Relaxed surfaces of TeGe3Se2 (P-3m1)

Miller indices refer to the conventional cell with roughly a = 3.8 Å, c = 23.4 Å. A slab's termination, or an adsorbate's site, needn't be the most stable one. Unless it was free, the lattice is the bulk crystal's, which may come from another functional.

A (0001) slab (6 Ge, 4 Se and 2 Te atoms), relaxed in PBEsol:
12
Lattice="3.8379 0 0 -1.919 3.3237 0 0 0 34.5205" pbc="T T F"
Se 0 2.216 7.138
Ge 0 0 8.439
Ge 1.919 1.108 10.322
Se 0 2.216 11.636
Te 0 0 14.813
Ge 1.919 1.108 16.354
Ge 0 2.216 18.166
Te 0 0 19.708
Se 1.919 1.108 22.884
Ge 0 2.216 24.199
Ge 0 0 26.082
Se 1.919 1.108 27.383

A (10-11) slab (24 Ge, 16 Se and 8 Te atoms), relaxed in PBEsol:
48
Lattice="3.8379 0 0 1.919 23.4742 0 0 0 26.6291" pbc="T T F"
Ge 1.919 22.324 7.253
Ge 1.919 6.863 7.543
Ge 3.838 14.457 7.689
Te 3.838 20.552 7.959
Se 3.838 5.286 8.144
Te 1.919 1.959 8.311
Se 1.919 12.888 8.305
Se 3.838 9.722 8.759
Se 1.919 17.328 8.857
Ge 3.838 0.445 9.263
Ge 1.919 8.424 9.592
Ge 3.838 16.043 9.724
Ge 3.838 21.68 10.433
Ge 3.838 6.176 10.487
Ge 1.919 13.808 10.636
Se 1.919 4.692 11.347
Te 1.919 20.04 11.432
Se 3.838 12.332 11.501
Te 3.838 1.395 11.792
Se 1.919 9.188 11.972
Se 3.838 16.828 12.104
Ge 3.838 23.258 12.821
Ge 3.838 7.738 12.86
Ge 1.919 15.38 13.008
Ge 1.919 5.742 13.621
Ge 3.838 13.383 13.769
Ge 1.919 21.337 13.808
Se 3.838 4.293 14.525
Se 1.919 11.933 14.657
Te 3.838 19.726 14.837
Se 3.838 8.789 15.128
Te 1.919 1.081 15.197
Se 1.919 16.43 15.282
Ge 1.919 7.313 15.993
Ge 3.838 14.945 16.142
Ge 1.919 22.915 16.196
Ge 3.838 5.078 16.905
Ge 1.919 12.697 17.037
Ge 3.838 20.676 17.366
Se 1.919 3.793 17.772
Se 3.838 11.4 17.87
Se 1.919 8.233 18.324
Te 1.919 19.162 18.319
Se 3.838 15.836 18.485
Te 3.838 0.569 18.67
Ge 3.838 6.664 18.94
Ge 1.919 14.258 19.086
Ge 3.838 22.271 19.376

A (01-12) slab (24 Ge, 16 Se and 8 Te atoms), relaxed in PBEsol:
48
Lattice="3.8379 0 0 0 24.1698 0 0 0 25.5381" pbc="T T F"
Te 0 2.45 6.95
Ge 1.919 23.409 7.097
Se 0 10.34 7.439
Se 0 18.2 7.441
Ge 1.919 7.287 7.498
Ge 1.919 15.15 7.546
Ge 1.919 1.441 8.423
Te 0 22.001 8.394
Se 0 6.09 8.694
Ge 1.919 9.539 8.752
Se 0 13.973 8.76
Ge 1.919 17.423 8.77
Ge 0 23.964 10.261
Te 1.919 3.26 10.424
Ge 0 7.868 10.457
Ge 0 15.778 10.486
Se 1.919 11.224 10.593
Se 1.919 19.145 10.587
Te 1.919 22.789 11.783
Ge 0 2.102 11.944
Se 1.919 6.865 11.855
Se 1.919 14.786 11.886
Ge 0 10.252 11.991
Ge 0 18.182 11.999
Ge 1.919 8.73 13.539
Ge 1.919 16.66 13.547
Ge 1.919 0.641 13.594
Se 0 12.127 13.652
Se 0 20.047 13.683
Te 0 4.123 13.755
Se 0 15.688 14.945
Se 0 7.767 14.951
Ge 1.919 11.135 15.052
Ge 1.919 19.044 15.081
Te 0 23.652 15.115
Ge 1.919 2.948 15.277
Ge 0 9.49 16.768
Se 1.919 12.94 16.778
Ge 0 17.373 16.786
Se 1.919 20.822 16.844
Ge 0 1.301 17.115
Te 1.919 4.911 17.144
Ge 0 11.762 17.992
Ge 0 19.625 18.04
Se 1.919 8.712 18.097
Se 1.919 16.572 18.099
Ge 0 3.504 18.441
Te 1.919 0.292 18.588
